Relaxed structures from a DFT study of the reaction AsH3(g) → AsH2* + H* (dissociative adsorption) at two neighbouring rebonded atoms at a step's foot (bare Ge and bare Ge) on otherwise H-covered Si(001)-2×1 with rebonded SB steps

They can include metastable forms and reference structures, such as a clean host or a free molecule. Learned potentials proposed many of the starting structures, and made any amorphous part.

A slab (Ge2H90Si202), relaxed in r2SCAN+rVV10 with the first 128 atoms held:
294
Lattice="15.3748 0 0 0 30.7495 0 0 0 25" pbc="T T F"
H 1.922 0.789 6
H 5.766 0.789 6
H 9.609 0.789 6
H 13.453 0.789 6
H 1.922 3.055 6
H 5.766 3.055 6
H 9.609 3.055 6
H 13.453 3.055 6
H 1.922 4.633 6
H 5.766 4.633 6
H 9.609 4.633 6
H 13.453 4.633 6
H 1.922 6.899 6
H 5.766 6.899 6
H 9.609 6.899 6
H 13.453 6.899 6
H 1.922 8.476 6
H 5.766 8.476 6
H 9.609 8.476 6
H 13.453 8.476 6
H 1.922 10.742 6
H 5.766 10.742 6
H 9.609 10.742 6
H 13.453 10.742 6
H 1.922 12.32 6
H 5.766 12.32 6
H 9.609 12.32 6
H 13.453 12.32 6
H 1.922 14.586 6
H 5.766 14.586 6
H 9.609 14.586 6
H 13.453 14.586 6
H 1.922 16.164 6
H 5.766 16.164 6
H 9.609 16.164 6
H 13.453 16.164 6
H 1.922 18.43 6
H 5.766 18.43 6
H 9.609 18.43 6
H 13.453 18.43 6
H 1.922 20.007 6
H 5.766 20.007 6
H 9.609 20.007 6
H 13.453 20.007 6
H 1.922 22.273 6
H 5.766 22.273 6
H 9.609 22.273 6
H 13.453 22.273 6
H 1.922 23.851 6
H 5.766 23.851 6
H 9.609 23.851 6
H 13.453 23.851 6
H 1.922 26.117 6
H 5.766 26.117 6
H 9.609 26.117 6
H 13.453 26.117 6
H 1.922 27.695 6
H 5.766 27.695 6
H 9.609 27.695 6
H 13.453 27.695 6
H 1.922 29.961 6
H 5.766 29.961 6
H 9.609 29.961 6
H 13.453 29.961 6
Si 1.922 1.922 6.968
Si 5.766 1.922 6.968
Si 9.609 1.922 6.968
Si 13.453 1.922 6.968
Si 1.922 5.766 6.968
Si 5.766 5.766 6.968
Si 9.609 5.766 6.968
Si 13.453 5.766 6.968
Si 1.922 9.609 6.968
Si 5.766 9.609 6.968
Si 9.609 9.609 6.968
Si 13.453 9.609 6.968
Si 1.922 13.453 6.968
Si 5.766 13.453 6.968
Si 9.609 13.453 6.968
Si 13.453 13.453 6.968
Si 1.922 17.297 6.968
Si 5.766 17.297 6.968
Si 9.609 17.297 6.968
Si 13.453 17.297 6.968
Si 1.922 21.14 6.968
Si 5.766 21.14 6.968
Si 9.609 21.14 6.968
Si 13.453 21.14 6.968
Si 1.922 24.984 6.968
Si 5.766 24.984 6.968
Si 9.609 24.984 6.968
Si 13.453 24.984 6.968
Si 1.922 28.828 6.968
Si 5.766 28.828 6.968
Si 9.609 28.828 6.968
Si 13.453 28.828 6.968
Si 0 1.922 8.327
Si 3.844 1.922 8.327
Si 7.687 1.922 8.327
Si 11.531 1.922 8.327
Si 0 5.766 8.327
Si 3.844 5.766 8.327
Si 7.687 5.766 8.327
Si 11.531 5.766 8.327
Si 0 9.609 8.327
Si 3.844 9.609 8.327
Si 7.687 9.609 8.327
Si 11.531 9.609 8.327
Si 0 13.453 8.327
Si 3.844 13.453 8.327
Si 7.687 13.453 8.327
Si 11.531 13.453 8.327
Si 0 17.297 8.327
Si 3.844 17.297 8.327
Si 7.687 17.297 8.327
Si 11.531 17.297 8.327
Si 0 21.14 8.327
Si 3.844 21.14 8.327
Si 7.687 21.14 8.327
Si 11.531 21.14 8.327
Si 0 24.984 8.327
Si 3.844 24.984 8.327
Si 7.687 24.984 8.327
Si 11.531 24.984 8.327
Si 0 28.828 8.327
Si 3.844 28.828 8.327
Si 7.687 28.828 8.327
Si 11.531 28.828 8.327
Si 0 3.843 9.629
Si 3.843 3.843 9.629
Si 7.687 3.843 9.629
Si 11.531 3.843 9.629
Si 3.865 11.528 9.615
Si 7.674 11.524 9.626
Si 11.545 11.524 9.626
Si 15.353 11.528 9.615
Si 3.863 26.911 9.615
Si 7.668 26.911 9.615
Si 11.551 26.911 9.615
Si 15.355 26.911 9.615
Si 3.867 15.382 9.668
Si 7.661 15.381 9.67
Si 11.557 15.381 9.669
Si 15.351 15.381 9.668
Si 3.876 19.219 9.71
Si 7.654 19.219 9.71
Si 11.565 19.219 9.71
Si 15.343 19.219 9.71
Si 3.868 23.057 9.668
Si 7.662 23.057 9.668
Si 11.556 23.057 9.668
Si 15.35 23.057 9.668
Si 0.002 7.714 9.789
Si 3.841 7.714 9.789
Si 7.682 7.715 9.791
Si 11.537 7.715 9.791
Si 3.846 30.719 9.794
Si 7.685 30.719 9.794
Si 11.533 30.719 9.794
Si 15.373 30.719 9.794
Si 1.922 3.842 10.944
Si 5.765 3.84 10.944
Si 9.609 3.837 10.943
Si 13.453 3.84 10.944
Si 1.922 11.498 10.865
Si 9.609 11.495 10.905
Si 1.922 26.94 10.869
Si 9.609 26.942 10.868
Si 5.77 11.58 10.964
Si 13.448 11.58 10.964
Si 1.922 15.381 10.953
Si 9.609 15.388 10.954
Si 1.922 19.219 11.006
Si 9.609 19.225 11.003
Si 1.922 23.057 10.953
Si 9.609 23.06 10.951
Si 5.765 26.858 10.957
Si 13.453 26.858 10.957
Si 5.763 15.432 11.073
Si 13.455 15.432 11.073
Si 5.765 23.011 11.072
Si 13.453 23.011 11.072
Si 9.609 7.74 11.224
Si 1.922 7.755 11.232
Si 5.758 7.767 11.236
Si 13.461 7.767 11.236
Si 5.765 19.222 11.173
Si 13.454 19.222 11.173
Si 1.922 30.679 11.234
Si 5.765 30.659 11.244
Si 9.609 30.679 11.234
Si 13.453 30.659 11.244
Si 1.922 13.393 12.159
Si 9.609 13.409 12.178
Si 1.922 25.044 12.161
Si 9.609 25.046 12.16
Si 5.759 13.476 12.342
Si 13.459 13.476 12.342
Si 1.922 17.27 12.304
Si 9.609 17.279 12.303
Si 1.922 21.169 12.304
Si 9.609 21.174 12.302
Si 5.765 24.968 12.338
Si 13.453 24.968 12.338
Si 1.922 2.008 12.428
Si 5.765 2.001 12.426
Si 9.609 2.007 12.429
Si 13.453 2.001 12.426
Si 1.922 5.676 12.428
Si 5.764 5.68 12.425
Si 9.609 5.669 12.426
Si 13.455 5.68 12.425
Si 1.922 9.847 12.517
Si 9.609 9.8 12.532
Si 5.729 9.857 12.543
Si 13.489 9.857 12.543
Si 1.922 28.588 12.525
Si 9.609 28.589 12.524
Si 5.764 17.278 12.555
Si 13.455 17.278 12.555
Si 5.765 21.168 12.555
Si 13.454 21.168 12.555
Si 5.765 28.558 12.559
Si 13.453 28.558 12.559
Si -0.001 2.636 13.642
Si 3.845 2.636 13.642
Si 7.685 2.637 13.641
Si 11.533 2.636 13.641
Si -0.001 5.047 13.642
Si 3.845 5.047 13.642
Si 7.685 5.048 13.64
Si 11.533 5.048 13.64
Si 0.066 13.13 13.569
Si 3.777 13.13 13.569
Si 7.745 13.199 13.575
Si 11.473 13.199 13.575
Si 0.062 25.304 13.567
Si 3.781 25.304 13.567
Si 7.75 25.308 13.566
Si 11.469 25.308 13.566
Si 0.036 10.629 13.73
Si 3.808 10.629 13.73
Si 0.024 27.803 13.736
Si 3.82 27.803 13.736
Si 7.711 27.805 13.735
Si 11.507 27.805 13.735
Ge 7.691 10.626 13.766
Ge 11.527 10.626 13.765
Si 0.116 17.182 13.805
Si 3.728 17.182 13.805
Si 7.802 17.208 13.802
Si 11.416 17.208 13.802
Si 0.116 21.258 13.804
Si 3.728 21.258 13.804
Si 7.803 21.269 13.801
Si 11.416 21.269 13.801
Si 0.712 15.067 14.901
Si 3.132 15.067 14.901
Si 8.399 15.114 14.914
Si 10.819 15.114 14.914
Si 0.712 23.371 14.901
Si 3.132 23.371 14.901
Si 8.399 23.379 14.901
Si 10.819 23.379 14.9
H 0 2.11 15.039
H 3.844 2.11 15.039
H 7.686 2.111 15.039
H 11.533 2.111 15.039
H -0.001 5.574 15.039
H 3.845 5.574 15.039
H 7.687 5.575 15.037
H 11.531 5.575 15.037
Si 0.715 19.22 14.981
Si 3.129 19.22 14.981
Si 8.402 19.239 14.981
Si 10.816 19.24 14.981
H 0.048 10.134 15.138
H 3.796 10.135 15.138
H 0.039 28.294 15.146
H 3.804 28.294 15.146
H 7.727 28.296 15.145
H 11.491 28.296 15.145
H 0.227 15.067 16.314
H 3.616 15.067 16.314
H 7.907 15.112 16.324
H 11.311 15.112 16.324
H 0.227 23.37 16.314
H 3.616 23.37 16.314
H 7.913 23.376 16.313
H 11.305 23.376 16.313
H 0.221 19.22 16.391
H 3.623 19.22 16.391
H 7.906 19.234 16.39
H 11.312 19.234 16.39

A slab (AsGe2H93Si202), relaxed in r2SCAN+rVV10 with the first 128 atoms held:
298
Lattice="15.3748 0 0 0 30.7495 0 0 0 25" pbc="T T F"
H 1.922 0.789 6
H 5.766 0.789 6
H 9.609 0.789 6
H 13.453 0.789 6
H 1.922 3.055 6
H 5.766 3.055 6
H 9.609 3.055 6
H 13.453 3.055 6
H 1.922 4.633 6
H 5.766 4.633 6
H 9.609 4.633 6
H 13.453 4.633 6
H 1.922 6.899 6
H 5.766 6.899 6
H 9.609 6.899 6
H 13.453 6.899 6
H 1.922 8.476 6
H 5.766 8.476 6
H 9.609 8.476 6
H 13.453 8.476 6
H 1.922 10.742 6
H 5.766 10.742 6
H 9.609 10.742 6
H 13.453 10.742 6
H 1.922 12.32 6
H 5.766 12.32 6
H 9.609 12.32 6
H 13.453 12.32 6
H 1.922 14.586 6
H 5.766 14.586 6
H 9.609 14.586 6
H 13.453 14.586 6
H 1.922 16.164 6
H 5.766 16.164 6
H 9.609 16.164 6
H 13.453 16.164 6
H 1.922 18.43 6
H 5.766 18.43 6
H 9.609 18.43 6
H 13.453 18.43 6
H 1.922 20.007 6
H 5.766 20.007 6
H 9.609 20.007 6
H 13.453 20.007 6
H 1.922 22.273 6
H 5.766 22.273 6
H 9.609 22.273 6
H 13.453 22.273 6
H 1.922 23.851 6
H 5.766 23.851 6
H 9.609 23.851 6
H 13.453 23.851 6
H 1.922 26.117 6
H 5.766 26.117 6
H 9.609 26.117 6
H 13.453 26.117 6
H 1.922 27.695 6
H 5.766 27.695 6
H 9.609 27.695 6
H 13.453 27.695 6
H 1.922 29.961 6
H 5.766 29.961 6
H 9.609 29.961 6
H 13.453 29.961 6
Si 1.922 1.922 6.968
Si 5.766 1.922 6.968
Si 9.609 1.922 6.968
Si 13.453 1.922 6.968
Si 1.922 5.766 6.968
Si 5.766 5.766 6.968
Si 9.609 5.766 6.968
Si 13.453 5.766 6.968
Si 1.922 9.609 6.968
Si 5.766 9.609 6.968
Si 9.609 9.609 6.968
Si 13.453 9.609 6.968
Si 1.922 13.453 6.968
Si 5.766 13.453 6.968
Si 9.609 13.453 6.968
Si 13.453 13.453 6.968
Si 1.922 17.297 6.968
Si 5.766 17.297 6.968
Si 9.609 17.297 6.968
Si 13.453 17.297 6.968
Si 1.922 21.14 6.968
Si 5.766 21.14 6.968
Si 9.609 21.14 6.968
Si 13.453 21.14 6.968
Si 1.922 24.984 6.968
Si 5.766 24.984 6.968
Si 9.609 24.984 6.968
Si 13.453 24.984 6.968
Si 1.922 28.828 6.968
Si 5.766 28.828 6.968
Si 9.609 28.828 6.968
Si 13.453 28.828 6.968
Si 0 1.922 8.327
Si 3.844 1.922 8.327
Si 7.687 1.922 8.327
Si 11.531 1.922 8.327
Si 0 5.766 8.327
Si 3.844 5.766 8.327
Si 7.687 5.766 8.327
Si 11.531 5.766 8.327
Si 0 9.609 8.327
Si 3.844 9.609 8.327
Si 7.687 9.609 8.327
Si 11.531 9.609 8.327
Si 0 13.453 8.327
Si 3.844 13.453 8.327
Si 7.687 13.453 8.327
Si 11.531 13.453 8.327
Si 0 17.297 8.327
Si 3.844 17.297 8.327
Si 7.687 17.297 8.327
Si 11.531 17.297 8.327
Si 0 21.14 8.327
Si 3.844 21.14 8.327
Si 7.687 21.14 8.327
Si 11.531 21.14 8.327
Si 0 24.984 8.327
Si 3.844 24.984 8.327
Si 7.687 24.984 8.327
Si 11.531 24.984 8.327
Si 0 28.828 8.327
Si 3.844 28.828 8.327
Si 7.687 28.828 8.327
Si 11.531 28.828 8.327
Si 3.841 3.843 9.63
Si 7.688 3.843 9.629
Si 11.532 3.844 9.629
Si 15.372 3.844 9.63
Si 3.857 11.526 9.617
Si 7.684 11.526 9.621
Si 11.565 11.53 9.615
Si 15.338 11.527 9.624
Si 3.863 26.911 9.616
Si 7.668 26.911 9.615
Si 11.551 26.911 9.615
Si 15.355 26.911 9.615
Si 3.865 15.38 9.669
Si 7.667 15.379 9.67
Si 11.559 15.381 9.671
Si 15.345 15.379 9.67
Si 3.876 19.219 9.711
Si 7.655 19.219 9.71
Si 11.565 19.219 9.709
Si 15.342 19.219 9.709
Si 3.868 23.057 9.669
Si 7.662 23.057 9.668
Si 11.556 23.057 9.668
Si 15.35 23.057 9.668
Si 3.833 7.713 9.786
Si 7.692 7.717 9.788
Si 11.546 7.714 9.79
Si 15.364 7.717 9.795
Si 3.845 30.719 9.795
Si 7.686 30.719 9.795
Si 11.533 30.719 9.794
Si 15.372 30.719 9.794
Si 1.919 3.843 10.944
Si 5.765 3.836 10.941
Si 9.61 3.841 10.942
Si 13.452 3.847 10.947
Si 1.913 11.495 10.867
Si 9.629 11.501 10.876
Si 1.922 26.94 10.869
Si 9.609 26.941 10.868
Si 5.77 11.582 10.954
Si 13.443 11.563 10.99
Si 1.918 15.378 10.953
Si 9.613 15.377 10.958
Si 1.921 19.217 11.006
Si 9.61 19.221 11.003
Si 1.922 23.056 10.953
Si 9.61 23.059 10.951
Si 5.765 26.857 10.957
Si 13.453 26.858 10.957
Si 5.766 15.431 11.069
Si 13.452 15.413 11.082
Si 5.765 23.01 11.072
Si 13.453 23.01 11.072
Si 1.916 7.757 11.231
Si 5.758 7.751 11.218
Si 9.617 7.758 11.217
Si 5.765 19.22 11.173
Si 13.454 19.218 11.172
Si 1.921 30.678 11.234
Si 5.766 30.658 11.245
Si 9.609 30.68 11.235
Si 13.452 30.661 11.246
Si 13.455 7.801 11.258
Si 1.907 13.39 12.162
Si 9.655 13.395 12.181
Si 1.922 25.043 12.161
Si 9.609 25.045 12.16
Si 5.753 13.473 12.341
Si 1.919 17.267 12.303
Si 9.616 17.274 12.301
Si 1.921 21.167 12.304
Si 9.61 21.171 12.302
Si 5.765 24.967 12.338
Si 13.453 24.968 12.337
Si 1.919 2.009 12.428
Si 5.764 2.001 12.428
Si 9.611 2.011 12.43
Si 13.451 2.005 12.427
Si 1.917 5.678 12.427
Si 5.76 5.676 12.422
Si 9.615 5.682 12.416
Si 13.452 5.695 12.42
Si 13.424 13.461 12.36
Si 1.901 9.846 12.523
Si 5.694 9.839 12.527
Si 9.806 9.829 12.497
Si 1.921 28.588 12.525
Si 9.609 28.59 12.525
Si 13.384 9.879 12.602
Si 5.764 17.274 12.557
Si 13.452 17.272 12.55
Si 5.765 21.166 12.556
Si 13.453 21.166 12.553
Si 5.765 28.557 12.559
Si 13.453 28.559 12.559
Ge 7.766 10.664 13.506
Si 3.842 2.635 13.642
Si 7.686 2.64 13.64
Si 11.532 2.645 13.644
Si 15.371 2.64 13.642
Si 3.839 5.046 13.639
Si 7.69 5.053 13.627
Si 11.533 5.057 13.639
Si 15.367 5.051 13.64
Si 0.048 13.12 13.566
Si 3.769 13.138 13.567
Si 11.47 13.096 13.635
Si 7.76 13.234 13.55
Si 0.062 25.303 13.567
Si 3.781 25.303 13.567
Si 7.75 25.307 13.566
Si 11.469 25.307 13.566
Si 3.792 10.64 13.734
Si 15.371 10.614 13.727
Si 0.023 27.802 13.736
Si 3.82 27.802 13.736
Si 7.711 27.804 13.736
Si 11.507 27.804 13.735
Si 0.112 17.178 13.802
Si 3.725 17.181 13.803
Si 7.806 17.207 13.798
Si 11.42 17.198 13.804
Si 0.115 21.256 13.803
Si 3.728 21.256 13.803
Si 7.804 21.267 13.801
Si 11.417 21.266 13.801
Ge 11.521 10.47 14.175
Si 0.701 15.059 14.895
Si 3.122 15.071 14.902
Si 8.433 15.123 14.919
Si 10.852 15.085 14.889
Si 0.711 23.369 14.9
Si 3.132 23.369 14.9
Si 8.4 23.377 14.9
Si 10.82 23.377 14.899
H -0.001 2.113 15.04
H 3.843 2.112 15.041
H 7.686 2.126 15.043
H 11.529 2.119 15.042
H 3.848 5.577 15.036
H 7.688 5.581 15.029
H 11.514 5.595 15.034
H 15.373 5.576 15.038
Si 0.712 19.216 14.978
Si 3.127 19.219 14.98
Si 8.407 19.237 14.981
Si 10.822 19.233 14.978
H 0.052 10.137 15.142
H 3.808 10.136 15.142
H 0.04 28.294 15.146
H 3.804 28.293 15.146
H 7.727 28.295 15.145
H 11.491 28.296 15.145
As 7.948 9.644 15.824
H 8.449 8.232 15.882
H 0.225 15.069 16.312
H 3.612 15.066 16.314
H 7.922 15.093 16.323
H 11.31 15.119 16.313
H 0.227 23.369 16.313
H 3.616 23.369 16.314
H 7.915 23.374 16.313
H 11.305 23.375 16.312
H 0.221 19.219 16.389
H 3.621 19.218 16.39
H 7.909 19.231 16.39
H 11.313 19.233 16.389
H 6.706 9.509 16.66
H 8.861 10.286 16.822

A slab (AsGe2H93Si202), relaxed in r2SCAN+rVV10 with the first 128 atoms held:
298
Lattice="15.3748 0 0 0 30.7495 0 0 0 25" pbc="T T F"
H 1.922 0.789 6
H 5.766 0.789 6
H 9.609 0.789 6
H 13.453 0.789 6
H 1.922 3.055 6
H 5.766 3.055 6
H 9.609 3.055 6
H 13.453 3.055 6
H 1.922 4.633 6
H 5.766 4.633 6
H 9.609 4.633 6
H 13.453 4.633 6
H 1.922 6.899 6
H 5.766 6.899 6
H 9.609 6.899 6
H 13.453 6.899 6
H 1.922 8.476 6
H 5.766 8.476 6
H 9.609 8.476 6
H 13.453 8.476 6
H 1.922 10.742 6
H 5.766 10.742 6
H 9.609 10.742 6
H 13.453 10.742 6
H 1.922 12.32 6
H 5.766 12.32 6
H 9.609 12.32 6
H 13.453 12.32 6
H 1.922 14.586 6
H 5.766 14.586 6
H 9.609 14.586 6
H 13.453 14.586 6
H 1.922 16.164 6
H 5.766 16.164 6
H 9.609 16.164 6
H 13.453 16.164 6
H 1.922 18.43 6
H 5.766 18.43 6
H 9.609 18.43 6
H 13.453 18.43 6
H 1.922 20.007 6
H 5.766 20.007 6
H 9.609 20.007 6
H 13.453 20.007 6
H 1.922 22.273 6
H 5.766 22.273 6
H 9.609 22.273 6
H 13.453 22.273 6
H 1.922 23.851 6
H 5.766 23.851 6
H 9.609 23.851 6
H 13.453 23.851 6
H 1.922 26.117 6
H 5.766 26.117 6
H 9.609 26.117 6
H 13.453 26.117 6
H 1.922 27.695 6
H 5.766 27.695 6
H 9.609 27.695 6
H 13.453 27.695 6
H 1.922 29.961 6
H 5.766 29.961 6
H 9.609 29.961 6
H 13.453 29.961 6
Si 1.922 1.922 6.968
Si 5.766 1.922 6.968
Si 9.609 1.922 6.968
Si 13.453 1.922 6.968
Si 1.922 5.766 6.968
Si 5.766 5.766 6.968
Si 9.609 5.766 6.968
Si 13.453 5.766 6.968
Si 1.922 9.609 6.968
Si 5.766 9.609 6.968
Si 9.609 9.609 6.968
Si 13.453 9.609 6.968
Si 1.922 13.453 6.968
Si 5.766 13.453 6.968
Si 9.609 13.453 6.968
Si 13.453 13.453 6.968
Si 1.922 17.297 6.968
Si 5.766 17.297 6.968
Si 9.609 17.297 6.968
Si 13.453 17.297 6.968
Si 1.922 21.14 6.968
Si 5.766 21.14 6.968
Si 9.609 21.14 6.968
Si 13.453 21.14 6.968
Si 1.922 24.984 6.968
Si 5.766 24.984 6.968
Si 9.609 24.984 6.968
Si 13.453 24.984 6.968
Si 1.922 28.828 6.968
Si 5.766 28.828 6.968
Si 9.609 28.828 6.968
Si 13.453 28.828 6.968
Si 0 1.922 8.327
Si 3.844 1.922 8.327
Si 7.687 1.922 8.327
Si 11.531 1.922 8.327
Si 0 5.766 8.327
Si 3.844 5.766 8.327
Si 7.687 5.766 8.327
Si 11.531 5.766 8.327
Si 0 9.609 8.327
Si 3.844 9.609 8.327
Si 7.687 9.609 8.327
Si 11.531 9.609 8.327
Si 0 13.453 8.327
Si 3.844 13.453 8.327
Si 7.687 13.453 8.327
Si 11.531 13.453 8.327
Si 0 17.297 8.327
Si 3.844 17.297 8.327
Si 7.687 17.297 8.327
Si 11.531 17.297 8.327
Si 0 21.14 8.327
Si 3.844 21.14 8.327
Si 7.687 21.14 8.327
Si 11.531 21.14 8.327
Si 0 24.984 8.327
Si 3.844 24.984 8.327
Si 7.687 24.984 8.327
Si 11.531 24.984 8.327
Si 0 28.828 8.327
Si 3.844 28.828 8.327
Si 7.687 28.828 8.327
Si 11.531 28.828 8.327
Si 0.002 3.843 9.63
Si 3.845 3.844 9.629
Si 7.686 3.843 9.629
Si 11.53 3.843 9.63
Si 3.881 11.528 9.621
Si 7.661 11.526 9.624
Si 11.532 11.527 9.621
Si 15.364 11.526 9.616
Si 3.863 26.911 9.615
Si 7.667 26.911 9.615
Si 11.551 26.911 9.615
Si 15.355 26.911 9.616
Si 3.873 15.38 9.669
Si 7.658 15.382 9.67
Si 11.552 15.38 9.67
Si 15.355 15.382 9.668
Si 3.876 19.219 9.709
Si 7.653 19.22 9.709
Si 11.564 19.219 9.71
Si 15.343 19.219 9.711
Si 3.868 23.057 9.668
Si 7.662 23.057 9.668
Si 11.556 23.057 9.668
Si 15.35 23.057 9.669
Si 0.011 7.712 9.785
Si 3.852 7.716 9.794
Si 7.672 7.713 9.791
Si 11.526 7.716 9.789
Si -0.001 30.719 9.794
Si 3.846 30.719 9.794
Si 7.685 30.719 9.794
Si 11.533 30.719 9.794
Si 1.923 3.843 10.944
Si 5.765 3.845 10.946
Si 9.608 3.84 10.944
Si 13.453 3.837 10.942
Si 1.932 11.496 10.867
Si 9.6 11.498 10.9
Si 13.445 11.59 10.95
Si 1.922 26.94 10.869
Si 9.609 26.941 10.868
Si 5.775 11.566 10.984
Si 1.926 15.38 10.953
Si 9.606 15.384 10.956
Si 1.923 19.218 11.006
Si 9.608 19.224 11.003
Si 1.922 23.056 10.953
Si 9.609 23.06 10.951
Si 5.765 26.858 10.957
Si 13.453 26.858 10.957
Si 5.766 15.416 11.081
Si 13.454 15.44 11.067
Si 5.765 23.011 11.072
Si 13.453 23.011 11.072
Si 9.601 7.749 11.22
Si 13.46 7.749 11.217
Si 1.926 7.756 11.232
Si 5.764 19.219 11.172
Si 13.453 19.222 11.173
Si 1.922 30.679 11.234
Si 5.765 30.66 11.245
Si 9.608 30.678 11.233
Si 13.454 30.657 11.244
Si 5.76 7.797 11.255
Si 1.936 13.392 12.16
Si 9.564 13.407 12.184
Si 1.922 25.043 12.161
Si 9.609 25.046 12.16
Si 13.469 13.483 12.336
Si 1.924 17.268 12.304
Si 9.602 17.278 12.302
Si 1.922 21.168 12.304
Si 9.608 21.173 12.302
Si 5.765 24.968 12.337
Si 13.453 24.968 12.338
Si 1.924 2.009 12.428
Si 5.765 2.004 12.426
Si 9.606 2.007 12.428
Si 13.455 1.999 12.426
Si 1.925 5.677 12.428
Si 5.764 5.692 12.419
Si 9.604 5.677 12.424
Si 13.456 5.675 12.427
Si 5.792 13.464 12.356
Si 1.937 9.846 12.522
Si 9.416 9.806 12.524
Si 13.521 9.838 12.518
Si 1.922 28.588 12.525
Si 9.609 28.59 12.524
Si 5.819 9.878 12.589
Si 5.766 17.274 12.551
Si 13.455 17.278 12.558
Si 5.765 21.167 12.554
Si 13.453 21.168 12.556
Si 5.765 28.559 12.559
Si 13.454 28.558 12.559
Ge 11.453 10.689 13.449
Si 11.463 13.252 13.545
Si 0 2.635 13.642
Si 3.846 2.639 13.642
Si 7.684 2.64 13.642
Si 11.532 2.632 13.638
Si 0.003 5.046 13.642
Si 11.529 5.043 13.633
Si 3.85 5.05 13.64
Si 7.681 5.052 13.639
Si 0.074 13.14 13.566
Si 3.795 13.121 13.566
Si 7.747 13.113 13.633
Si 0.063 25.304 13.567
Si 3.781 25.304 13.567
Si 7.749 25.308 13.566
Si 11.469 25.308 13.566
Si 0.045 10.643 13.73
Si 3.842 10.614 13.726
Si 0.024 27.802 13.736
Si 3.82 27.802 13.736
Si 7.711 27.805 13.735
Si 11.507 27.805 13.735
Si 0.119 17.182 13.804
Si 3.731 17.179 13.803
Si 7.798 17.202 13.805
Si 11.412 17.212 13.799
Si 0.116 21.257 13.804
Si 3.729 21.256 13.803
Si 7.802 21.269 13.802
Si 11.415 21.269 13.801
Ge 7.678 10.488 14.152
Si 0.721 15.071 14.903
Si 3.142 15.059 14.896
Si 8.369 15.093 14.896
Si 10.788 15.131 14.923
Si 0.712 23.37 14.901
Si 3.133 23.37 14.9
Si 8.398 23.378 14.9
Si 10.818 23.379 14.901
H -0.001 2.11 15.04
H 3.845 2.113 15.039
H 7.687 2.114 15.04
H 11.532 2.115 15.039
H 3.845 5.576 15.038
H 7.689 5.579 15.037
H 11.532 5.56 15.036
H 15.372 5.574 15.039
Si 0.717 19.22 14.981
Si 3.131 19.217 14.979
Si 8.397 19.237 14.979
Si 10.811 19.241 14.982
H 0.019 10.138 15.135
H 3.793 10.136 15.14
H 0.04 28.294 15.146
H 3.804 28.294 15.146
H 7.727 28.297 15.145
H 11.491 28.296 15.145
H 11.366 8.141 15.306
H 11.782 10.307 15.445
H 9.743 9.515 15.857
H 0.231 15.066 16.314
H 3.619 15.068 16.312
H 7.907 15.123 16.317
H 11.305 15.103 16.324
H 0.228 23.37 16.314
H 3.617 23.37 16.314
H 7.912 23.376 16.313
H 11.304 23.376 16.314
As 11.155 9.212 16.361
H 0.222 19.219 16.391
H 3.623 19.219 16.39
H 7.904 19.236 16.389
H 11.31 19.233 16.39
